Relaxed structures from a DFT study of Sn in place of Ti at the head-to-tail 90° domain wall on (101) in tetragonal PbTiO3

They can include metastable forms and reference structures, such as a clean host or a free molecule. Learned potentials proposed many of the starting structures, and made any amorphous part.

The defect with the wall at one place (O156Pb52SnTi51), relaxed in r2SCAN+rVV10:
260
Lattice="5.7218 7.7498 0 -5.7218 7.7498 0 3.3436 -0.0001 37.0891" pbc="T T T"
O -4.193 5.813 0.4
O 1.529 5.813 0.4
O -4.193 9.688 0.4
O 1.529 9.688 0.4
O -1.32 1.938 0.457
O -1.32 5.813 0.457
O -1.32 9.688 0.457
O -1.32 13.563 0.457
O 0.13 3.876 1.824
O 0.13 7.75 1.824
O 5.852 7.751 1.823
O 0.13 11.625 1.824
Ti -0.059 1.938 2.082
Ti -0.059 5.813 2.083
Ti -0.059 9.688 2.082
Ti -0.059 13.563 2.082
Pb 2.702 3.876 2.212
Pb -3.019 7.751 2.212
Pb 2.702 7.75 2.212
Pb 2.702 11.625 2.212
O 1.481 1.938 3.258
O -1.381 5.813 3.273
O 1.481 5.813 3.259
O 4.341 5.813 3.273
O -1.381 9.688 3.273
O 1.481 9.688 3.258
O 4.341 9.688 3.273
O 1.481 13.563 3.257
O 2.799 3.876 4.675
O -2.923 7.751 4.675
O 2.799 7.75 4.675
O 2.799 11.625 4.675
Ti -3.171 5.813 4.943
Ti 2.551 5.813 4.944
Ti -3.171 9.688 4.944
Ti 2.551 9.688 4.944
Pb -0.427 3.876 5.056
Pb -0.427 7.751 5.057
Pb 5.295 7.75 5.056
Pb -0.427 11.625 5.056
O 1.241 1.939 6.121
O -1.612 5.813 6.116
O 1.241 5.813 6.122
O 4.11 5.813 6.116
O -1.611 9.688 6.115
O 1.241 9.687 6.121
O 4.11 9.688 6.115
O 1.24 13.563 6.119
O -0.305 3.876 7.539
O -0.305 7.75 7.539
O 5.418 7.751 7.538
O -0.304 11.625 7.538
Ti -0.56 1.938 7.801
Ti -0.559 5.813 7.802
Ti -0.56 9.688 7.801
Ti -0.558 13.563 7.801
Pb 2.183 3.877 7.922
Pb 2.183 7.749 7.922
Pb -3.539 7.752 7.919
Pb 2.183 11.624 7.919
O 1.009 1.939 8.97
O -1.867 5.813 8.983
O 1.008 5.813 8.974
O 3.858 5.813 8.984
O -1.867 9.689 8.982
O 1.009 9.687 8.97
O 3.855 9.687 8.982
O 1.012 13.563 8.966
O 2.309 3.876 10.398
O 2.309 7.75 10.398
O -3.413 7.751 10.394
O 2.309 11.624 10.394
Ti 2.061 1.94 10.66
Ti 2.062 5.813 10.667
Ti 2.061 9.686 10.66
Ti 2.065 13.563 10.656
Pb -0.921 3.878 10.773
Pb -0.921 7.748 10.773
Pb 4.801 7.747 10.776
Pb -0.921 11.629 10.776
O 0.744 1.94 11.836
O -2.097 5.813 11.833
O 0.745 5.813 11.844
O 3.623 5.813 11.835
O -2.098 9.685 11.83
O 0.744 9.686 11.836
O 3.624 9.691 11.83
O 0.742 13.563 11.824
O -0.783 3.88 13.246
O -0.783 7.746 13.246
O 4.939 7.753 13.247
O -0.783 11.623 13.247
Ti -0.981 5.813 13.522
Ti 4.737 5.813 13.524
Ti -0.988 9.681 13.511
Ti 4.734 9.695 13.511
Pb 1.761 3.879 13.624
Pb 1.761 7.747 13.624
Pb -3.966 7.753 13.597
Pb 1.756 11.623 13.597
O 0.566 13.563 14.632
O 0.546 1.944 14.666
O -2.326 5.813 14.707
O 0.556 5.813 14.68
O 3.406 5.813 14.724
O -2.322 9.696 14.708
O 0.546 9.682 14.666
O 3.4 9.68 14.708
O 1.934 3.883 16.08
O 1.934 7.743 16.079
O -3.821 7.754 16.05
O 1.9 11.621 16.05
Ti 1.935 1.931 16.345
Ti 1.935 9.696 16.345
Ti 1.953 13.563 16.309
Ti 1.953 5.813 16.356
Pb 4.806 7.841 16.401
Pb -0.915 11.535 16.401
Pb -0.913 3.889 16.47
Pb -0.913 7.737 16.47
O 0.469 1.959 17.514
O -2.381 5.813 17.496
O 0.496 5.813 17.532
O 3.373 5.813 17.546
O -2.377 9.66 17.495
O 0.469 9.667 17.514
O 3.344 9.716 17.495
O 0.484 13.563 17.46
O -0.907 3.889 18.913
O -0.908 7.738 18.912
O 4.77 7.824 18.878
O -0.952 11.553 18.878
Sn 4.944 5.813 19.088
Ti -0.7 5.813 19.202
Ti -0.728 9.663 19.199
Ti 4.993 9.713 19.199
Pb 2.2 3.824 19.336
Pb -3.5 7.702 19.345
Pb 2.2 7.802 19.336
Pb 2.222 11.674 19.345
O 0.601 1.941 20.372
O -2.236 5.813 20.373
O 0.598 5.813 20.395
O 3.378 5.813 20.383
O -2.264 9.671 20.375
O 0.601 9.685 20.372
O 3.458 9.705 20.375
O 0.707 13.563 20.423
O 2.125 3.866 21.799
O -3.569 7.756 21.805
O 2.125 7.76 21.799
O 2.153 11.62 21.805
Ti 2.393 1.941 22.071
Ti 2.378 5.813 22.061
Ti 2.393 9.685 22.072
Ti 2.374 13.563 22.052
Pb -0.37 3.876 22.194
Pb 5.383 7.726 22.171
Pb -0.37 7.75 22.194
Pb -0.338 11.65 22.171
O 0.825 1.927 23.234
O -2.031 5.813 23.234
O 0.816 5.813 23.235
O 3.693 5.813 23.236
O 0.825 9.699 23.234
O 0.832 13.563 23.25
O -2.022 9.694 23.25
O 3.699 9.682 23.25
O -0.482 3.873 24.657
O 5.239 7.746 24.659
O -0.482 7.753 24.657
O -0.482 11.63 24.659
Ti -0.228 5.813 24.923
Ti 5.495 5.813 24.932
Ti -0.227 9.694 24.918
Ti 5.495 9.682 24.918
Pb 2.751 3.876 25.041
Pb -2.971 7.749 25.042
Pb 2.751 7.75 25.041
Pb 2.751 11.627 25.042
O 1.079 1.936 26.1
O -1.795 5.813 26.091
O 1.078 5.813 26.103
O 3.926 5.813 26.094
O -1.793 9.691 26.092
O 1.079 9.69 26.1
O 3.929 9.685 26.092
O 1.08 13.563 26.112
O 2.625 3.876 27.518
O -3.094 7.751 27.518
O 2.625 7.75 27.518
O 2.627 11.625 27.518
Ti 2.883 1.938 27.78
Ti 2.881 5.813 27.783
Ti 2.883 9.688 27.78
Ti 2.881 13.563 27.782
Pb 0.138 3.874 27.9
Pb 0.138 7.752 27.9
Pb 5.861 7.752 27.903
Pb 0.139 11.624 27.903
O 1.315 1.938 28.951
O -1.533 5.813 28.96
O 1.314 5.813 28.951
O 4.188 5.813 28.962
O -1.532 9.689 28.961
O 1.315 9.688 28.951
O 4.189 9.687 28.96
O 1.316 13.563 28.954
O 0.014 3.875 30.377
O 0.014 7.751 30.377
O 5.737 7.75 30.378
O 0.015 11.625 30.378
Ti 0.269 5.813 30.64
Ti 5.992 5.813 30.642
Ti 0.27 9.688 30.641
Ti 5.992 9.688 30.641
Pb 3.25 3.875 30.758
Pb -2.472 7.751 30.758
Pb 3.25 7.751 30.758
Pb 3.25 11.625 30.758
O 1.58 1.939 31.818
O -1.298 5.813 31.81
O 1.579 5.813 31.818
O 4.424 5.813 31.811
O -1.297 9.688 31.811
O 1.58 9.688 31.819
O 4.424 9.688 31.811
O 1.58 13.563 31.82
O 3.123 3.876 33.236
O -2.599 7.751 33.236
O 3.123 7.75 33.236
O 3.123 11.625 33.236
Ti 3.365 1.938 33.5
Ti 3.365 5.813 33.5
Ti 3.365 9.688 33.5
Ti 3.365 13.563 33.5
Pb 0.629 3.876 33.611
Pb 0.629 7.75 33.611
Pb 6.351 7.751 33.611
Pb 0.629 11.625 33.611
O 1.804 1.938 34.665
O -1.04 5.813 34.681
O 1.804 5.813 34.665
O 4.682 5.813 34.682
O -1.04 9.688 34.681
O 1.804 9.688 34.665
O 4.682 9.688 34.681
O 1.804 13.563 34.665
O 0.485 3.876 36.075
O 0.485 7.75 36.075
O 6.207 7.75 36.075
O 0.485 11.625 36.075
Pb 3.637 3.876 36.44
Ti 0.66 5.813 36.354
Ti 6.382 5.813 36.354
Pb -2.085 7.75 36.439
Pb 3.637 7.75 36.44
Ti 0.66 9.688 36.354
Ti 6.382 9.688 36.354
Pb 3.637 11.625 36.439

The defect with the wall at one place (O156Pb52SnTi51), relaxed in r2SCAN+rVV10:
260
Lattice="5.7218 7.7498 0 -5.7218 7.7498 0 3.1135 -0.0001 37.0891" pbc="T T T"
O 1.314 1.938 0.398
O 1.315 5.813 0.398
O 1.314 9.688 0.398
O 1.314 13.563 0.398
O -1.536 5.813 0.455
O 4.186 5.813 0.454
O -1.536 9.688 0.454
O 4.186 9.688 0.454
O -0.085 3.876 1.821
O -0.085 7.75 1.821
O 5.637 7.751 1.821
O -0.085 11.625 1.821
Ti -0.276 1.938 2.076
Ti -0.276 5.813 2.076
Ti -0.276 9.688 2.076
Ti -0.276 13.563 2.076
Pb 2.485 3.876 2.204
Pb -3.236 7.751 2.204
Pb 2.485 7.75 2.204
Pb 2.485 11.625 2.204
O 1.265 1.938 3.254
O -1.596 5.813 3.269
O 1.265 5.813 3.255
O 4.126 5.813 3.269
O -1.596 9.688 3.269
O 1.265 9.688 3.254
O 4.126 9.688 3.269
O 1.265 13.563 3.254
O 2.584 3.876 4.671
O -3.139 7.75 4.671
O 2.584 7.75 4.671
O 2.583 11.625 4.671
Ti -3.388 5.813 4.937
Ti 2.333 5.813 4.937
Ti -3.388 9.688 4.937
Ti 2.333 9.688 4.937
Pb -0.645 3.876 5.047
Pb -0.645 7.75 5.047
Pb 5.077 7.751 5.046
Pb -0.644 11.625 5.046
O 1.025 1.939 6.116
O -1.828 5.813 6.111
O 1.026 5.813 6.118
O 3.895 5.813 6.11
O -1.827 9.687 6.11
O 1.025 9.687 6.116
O 3.895 9.688 6.11
O 1.024 13.563 6.115
O -0.52 3.876 7.534
O -0.52 7.75 7.534
O 5.202 7.751 7.533
O -0.52 11.625 7.533
Ti -0.778 1.938 7.792
Ti -0.777 5.813 7.793
Ti 4.946 5.813 7.791
Ti -0.778 9.688 7.792
Pb 1.965 3.877 7.912
Pb 1.965 7.749 7.912
Pb -3.757 7.752 7.91
Pb 1.965 11.624 7.91
O 0.792 1.939 8.965
O -2.083 5.813 8.977
O 0.791 5.813 8.968
O 3.641 5.813 8.976
O -2.083 9.688 8.975
O 0.792 9.687 8.965
O 3.638 9.688 8.975
O 0.794 13.563 8.961
O 2.094 3.876 10.392
O -3.629 7.751 10.389
O 2.093 7.75 10.392
O 2.092 11.625 10.389
Ti 1.84 13.563 10.648
Ti 1.838 1.939 10.65
Ti 1.839 5.813 10.657
Ti 1.838 9.687 10.65
Pb -1.142 3.879 10.763
Pb -1.142 7.747 10.763
Pb 4.58 7.747 10.764
Pb -1.142 11.629 10.764
O 0.527 1.943 11.831
O -2.316 5.813 11.827
O 0.53 5.813 11.839
O 3.407 5.813 11.823
O -2.315 9.684 11.82
O 0.527 9.683 11.831
O 3.407 9.692 11.82
O 0.524 13.563 11.819
O -1.007 3.882 13.245
O -1.007 7.744 13.245
O 4.715 7.754 13.244
O -1.006 11.622 13.244
Ti -1.242 5.813 13.512
Ti 4.486 5.813 13.51
Ti -1.237 9.682 13.497
Ti 4.485 9.694 13.497
Pb 1.5 3.877 13.623
Pb 1.5 7.749 13.623
Pb -4.224 7.755 13.606
Pb 1.498 11.621 13.606
O 0.329 13.563 14.644
O 0.314 1.947 14.674
O -2.569 5.813 14.69
O 0.317 5.813 14.698
O 3.169 5.813 14.698
O -2.555 9.696 14.686
O 0.314 9.678 14.674
O 3.167 9.68 14.686
O 1.668 3.88 16.089
O 1.668 7.746 16.089
O -4.085 7.753 16.059
O 1.636 11.623 16.059
Ti 1.518 13.563 16.326
Ti 1.482 1.927 16.365
Ti 1.496 5.813 16.364
Pb 4.231 7.828 16.395
Ti 1.482 9.699 16.366
Pb -1.49 11.548 16.395
Pb -1.471 3.878 16.462
Pb -1.471 7.748 16.462
O 0.111 1.959 17.55
O -2.729 5.813 17.487
O 3.027 5.813 17.522
O -2.737 9.66 17.485
O 0.111 9.667 17.55
O 2.985 9.716 17.485
O 0.144 13.563 17.507
O 0.143 5.813 17.564
O 4.354 3.801 18.896
O -1.327 7.738 18.922
O 4.354 7.826 18.896
O 4.394 11.638 18.922
Sn 4.524 5.813 19.086
Ti -1.133 5.813 19.202
Ti -1.157 9.664 19.204
Ti 4.564 9.712 19.204
Pb 1.771 3.828 19.347
Pb 1.771 7.798 19.347
Pb -3.929 7.706 19.357
Pb 1.793 11.67 19.357
O 3.028 1.918 20.381
O 0.165 5.813 20.404
O 2.949 5.813 20.384
O 5.994 5.813 20.44
O 0.171 9.682 20.386
O 3.028 9.708 20.381
O 5.893 9.694 20.386
O 3.056 13.563 20.378
O 1.699 3.867 21.805
O 1.699 7.76 21.805
O 7.447 7.756 21.813
O 1.725 11.62 21.813
Ti 1.968 1.941 22.078
Ti 1.955 5.813 22.064
Ti 1.968 9.685 22.078
Ti 1.95 13.563 22.059
Pb -0.791 3.876 22.194
Pb -0.791 7.75 22.193
Pb 4.961 7.724 22.169
Pb -0.761 11.652 22.17
O 0.392 5.813 23.242
O 3.269 5.813 23.24
O 0.401 9.698 23.242
O 6.123 9.678 23.242
O 3.266 13.563 23.241
O 3.274 1.944 23.256
O 6.13 5.813 23.259
O 3.274 9.682 23.257
O 4.812 3.88 24.667
O 4.812 7.746 24.667
O -0.909 7.753 24.664
O 4.812 11.623 24.664
Ti -0.653 5.813 24.926
Ti 5.07 5.813 24.936
Ti -0.652 9.694 24.922
Ti 5.07 9.682 24.922
Pb 2.328 3.876 25.043
Pb -3.395 7.749 25.044
Pb 2.328 7.75 25.043
Pb 2.327 11.627 25.044
O 3.501 1.941 26.098
O 0.65 5.813 26.109
O 3.498 5.813 26.099
O 6.374 5.813 26.119
O 0.651 9.69 26.107
O 3.5 9.686 26.098
O 6.373 9.686 26.107
O 3.499 13.563 26.096
O 2.194 3.876 27.523
O 2.194 7.75 27.523
O 7.919 7.751 27.524
O 2.197 11.625 27.524
Ti 2.453 1.938 27.782
Ti 2.451 5.813 27.785
Ti 2.453 9.688 27.781
Ti 2.451 13.563 27.784
Pb -0.291 3.874 27.899
Pb -0.291 7.752 27.899
Pb 5.431 7.752 27.902
Pb -0.29 11.624 27.902
O 3.758 1.939 28.965
O 0.883 5.813 28.955
O 3.757 5.813 28.966
O 6.607 5.813 28.958
O 0.884 9.688 28.955
O 3.758 9.687 28.965
O 6.605 9.688 28.955
O 3.758 13.563 28.965
O 5.301 3.876 30.382
O -0.421 7.751 30.38
O 5.301 7.75 30.381
O 5.301 11.625 30.38
Ti -0.166 5.813 30.64
Ti 5.557 5.813 30.641
Ti -0.165 9.688 30.64
Ti 5.557 9.688 30.64
Pb 2.816 3.876 30.756
Pb -2.906 7.751 30.755
Pb 2.816 7.75 30.756
Pb 2.816 11.625 30.755
O 3.988 1.938 31.812
O 1.143 5.813 31.82
O 3.987 5.813 31.813
O 6.865 5.813 31.823
O 1.144 9.687 31.821
O 3.988 9.688 31.812
O 6.866 9.689 31.821
O 3.987 13.563 31.812
O 2.682 3.876 33.237
O 2.682 7.75 33.237
O 8.404 7.751 33.236
O 2.682 11.625 33.236
Ti 2.925 1.938 33.497
Ti 2.925 5.813 33.497
Ti 2.925 9.688 33.497
Ti 2.924 13.563 33.497
Pb 0.19 3.876 33.606
Pb 0.19 7.75 33.606
Pb 5.912 7.751 33.606
Pb 0.19 11.625 33.606
O 4.24 1.938 34.682
O 1.362 5.813 34.664
O 4.24 5.813 34.682
O 7.084 5.813 34.664
O 1.362 9.688 34.664
O 4.24 9.688 34.682
O 7.084 9.688 34.664
O 4.24 13.563 34.681
O 5.762 3.875 36.074
O 0.04 7.75 36.074
O 5.761 7.75 36.074
O 5.761 11.625 36.074
Ti 0.216 5.813 36.349
Ti 5.938 5.813 36.349
Ti 0.216 9.688 36.349
Ti 5.938 9.688 36.349
Pb 3.194 3.876 36.433
Pb -2.527 7.75 36.433
Pb 3.194 7.75 36.433
Pb 3.194 11.625 36.433

The defect with the wall at one place (O156Pb52SnTi51), relaxed in r2SCAN+rVV10:
260
Lattice="5.7218 7.7498 0 -5.7218 7.7498 0 2.6089 -0.0001 37.0891" pbc="T T T"
O 1.314 1.938 0.394
O -1.536 5.813 0.45
O 1.314 5.813 0.394
O 4.186 5.813 0.45
O -1.536 9.688 0.45
O 1.314 9.688 0.394
O 4.186 9.688 0.45
O 1.314 13.563 0.394
O -0.084 3.876 1.816
O -0.084 7.751 1.816
O 5.638 7.75 1.816
O -0.084 11.626 1.816
Ti -0.274 1.938 2.071
Ti -0.274 5.813 2.071
Ti -0.274 9.688 2.071
Ti -0.275 13.563 2.071
Pb 2.487 3.876 2.199
Pb -3.235 7.751 2.199
Pb 2.487 7.751 2.199
Pb 2.487 11.626 2.199
O 1.266 1.938 3.249
O 1.266 5.813 3.249
O 1.266 9.688 3.249
O 1.266 13.563 3.249
O -1.595 5.813 3.264
O 4.127 5.813 3.264
O -1.595 9.688 3.264
O 4.127 9.688 3.264
O 2.586 3.876 4.665
O -3.135 7.751 4.665
O 2.586 7.751 4.665
O 2.586 11.626 4.665
Ti -3.385 5.813 4.931
Ti 2.337 5.813 4.931
Ti -3.385 9.688 4.931
Ti 2.337 9.688 4.931
Pb -0.64 3.876 5.041
Pb -0.64 7.751 5.041
Pb 5.081 7.751 5.041
Pb -0.641 11.626 5.041
O 1.029 1.938 6.111
O -1.823 5.813 6.104
O 1.029 5.813 6.111
O 3.898 5.813 6.104
O -1.823 9.688 6.104
O 1.029 9.689 6.111
O 3.899 9.688 6.104
O 1.029 13.563 6.112
O -0.514 3.876 7.527
O -0.514 7.751 7.527
O 5.207 7.751 7.527
O -0.515 11.626 7.527
Ti -0.772 1.938 7.786
Ti -0.771 5.813 7.785
Ti -0.772 9.688 7.786
Ti -0.772 13.563 7.786
Pb 1.972 3.875 7.906
Pb -3.751 7.75 7.906
Pb 1.972 7.752 7.906
Pb 1.971 11.626 7.906
O 0.797 1.938 8.96
O -2.075 5.813 8.969
O 0.798 5.813 8.958
O 3.644 5.813 8.968
O -2.077 9.687 8.969
O 0.797 9.689 8.959
O 3.645 9.69 8.969
O 0.796 13.563 8.961
O 2.101 3.875 10.384
O -3.622 7.75 10.385
O 2.101 7.752 10.384
O 2.1 11.626 10.385
Ti 1.843 1.937 10.644
Ti 1.845 5.813 10.642
Ti 1.843 9.689 10.645
Ti 1.841 13.563 10.646
Pb -1.136 3.878 10.757
Pb -1.136 7.748 10.757
Pb 4.587 7.75 10.761
Pb -1.135 11.626 10.761
O 0.536 1.939 11.827
O -2.309 5.813 11.816
O 0.54 5.813 11.825
O 3.416 5.813 11.811
O -2.309 9.687 11.815
O 0.536 9.687 11.827
O 3.413 9.689 11.815
O 0.538 13.563 11.831
O -1.004 3.878 13.239
O -1.004 7.748 13.239
O 4.715 7.752 13.242
O -1.007 11.624 13.242
Ti -1.268 5.813 13.501
Ti 4.461 5.813 13.501
Ti -1.255 9.683 13.494
Ti 4.467 9.694 13.494
Pb 1.48 3.873 13.612
Pb -4.245 7.747 13.63
Pb 1.48 7.754 13.612
Pb 1.477 11.629 13.63
O 0.307 1.934 14.673
O -2.575 5.813 14.683
O 0.303 5.813 14.672
O 3.144 5.813 14.667
O -2.561 9.686 14.683
O 0.307 9.692 14.673
O 3.161 9.69 14.683
O 0.301 13.563 14.687
O 1.62 3.873 16.084
O -4.127 7.742 16.105
O 1.62 7.754 16.084
O 1.594 11.634 16.105
Ti 1.357 5.813 16.344
Ti 1.364 1.939 16.372
Pb 4.092 7.822 16.419
Ti 1.364 9.687 16.372
Pb -1.63 11.554 16.419
Ti 1.355 13.563 16.381
Pb -1.625 3.883 16.483
Pb -1.625 7.743 16.483
O 0.051 1.968 17.544
O -2.808 5.813 17.536
O 0.058 5.813 17.54
O 2.929 5.813 17.486
O -2.792 9.672 17.528
O 0.051 9.658 17.544
O 2.93 9.705 17.528
O 0.032 13.563 17.578
O -1.47 3.884 18.946
O -1.47 7.742 18.946
O 4.295 7.82 18.919
O -1.427 11.557 18.919
Sn 4.151 5.813 19.129
Ti -1.649 5.813 19.236
Ti -1.629 9.668 19.243
Ti 4.093 9.708 19.243
Pb 1.106 3.896 19.347
Pb 1.106 7.729 19.347
Pb 6.878 7.791 19.362
Pb 1.156 11.585 19.362
O 2.732 1.941 20.436
O -0.148 5.813 20.373
O 5.701 5.813 20.421
O -0.115 9.667 20.374
O 2.732 9.685 20.436
O 5.607 9.709 20.374
O 2.741 13.563 20.443
O 2.636 5.813 20.456
O 1.259 3.872 21.822
O 1.259 7.754 21.822
O 7.018 7.764 21.814
O 1.296 11.612 21.814
Ti 1.497 5.813 22.04
Ti 1.452 1.949 22.079
Ti 1.452 9.676 22.079
Ti 1.433 13.563 22.06
Pb -1.318 3.903 22.2
Pb 4.409 3.864 22.209
Pb -1.318 7.722 22.2
Pb 4.409 7.761 22.209
O -0.093 5.813 23.24
O -0.081 9.7 23.247
O 5.641 9.676 23.247
O 2.782 13.563 23.247
O 2.788 1.961 23.26
O 2.792 5.813 23.267
O 5.651 5.813 23.256
O 2.788 9.665 23.259
O 4.317 3.879 24.656
O 4.317 7.747 24.656
O -1.409 7.754 24.658
O 4.313 11.622 24.658
Ti -1.156 5.813 24.911
Ti 4.555 5.813 24.93
Ti -1.167 9.687 24.927
Ti 4.555 9.689 24.927
Pb 1.808 3.879 25.034
Pb -3.91 7.742 25.034
Pb 1.808 7.746 25.034
Pb 1.811 11.633 25.034
O 2.999 1.942 26.098
O 0.148 5.813 26.1
O 3.002 5.813 26.103
O 5.869 5.813 26.108
O 0.145 9.686 26.105
O 2.999 9.683 26.098
O 5.866 9.69 26.105
O 2.996 13.563 26.091
O 1.686 3.876 27.521
O 1.686 7.749 27.521
O 7.41 7.751 27.517
O 1.688 11.624 27.517
Ti 1.943 1.939 27.778
Ti 1.943 5.813 27.782
Ti 1.943 9.687 27.778
Ti 1.944 13.563 27.774
Pb -0.801 3.877 27.897
Pb -0.801 7.749 27.897
Pb 4.923 7.751 27.899
Pb -0.799 11.625 27.899
O 3.248 1.938 28.962
O 0.374 5.813 28.951
O 3.248 5.813 28.966
O 6.098 5.813 28.951
O 0.374 9.688 28.951
O 3.247 9.688 28.962
O 6.096 9.687 28.951
O 3.249 13.563 28.959
O 4.793 3.875 30.377
O -0.929 7.75 30.376
O 4.793 7.75 30.377
O 4.793 11.625 30.376
Ti -0.674 5.813 30.637
Ti 5.049 5.813 30.636
Ti -0.673 9.687 30.637
Ti 5.048 9.688 30.637
Pb 2.308 3.875 30.752
Pb -3.415 7.75 30.75
Pb 2.308 7.75 30.752
Pb 2.307 11.625 30.75
O 3.48 1.938 31.808
O 0.636 5.813 31.817
O 3.481 5.813 31.809
O 6.358 5.813 31.817
O 0.636 9.687 31.817
O 3.48 9.688 31.808
O 6.358 9.688 31.817
O 3.48 13.563 31.808
O 2.176 3.875 33.233
O 2.176 7.75 33.233
O 7.897 7.75 33.232
O 2.175 11.625 33.232
Ti 2.418 1.938 33.493
Ti 2.418 5.813 33.493
Ti 2.418 9.688 33.493
Ti 2.418 13.563 33.493
Pb -0.317 3.876 33.602
Pb -0.317 7.75 33.602
Pb 5.405 7.75 33.602
Pb -0.317 11.625 33.602
O 3.734 1.938 34.677
O 0.855 5.813 34.66
O 3.734 5.813 34.678
O 6.577 5.813 34.66
O 0.855 9.688 34.66
O 3.733 9.688 34.677
O 6.577 9.688 34.66
O 3.733 13.563 34.677
O 5.256 3.875 36.069
O -0.466 7.75 36.069
O 5.256 7.75 36.069
O 5.256 11.625 36.07
Ti -0.289 5.813 36.345
Ti 5.432 5.813 36.345
Ti -0.289 9.688 36.345
Ti 5.433 9.688 36.345
Pb 2.688 3.876 36.428
Pb -3.033 7.75 36.428
Pb 2.688 7.75 36.428
Pb 2.688 11.625 36.428
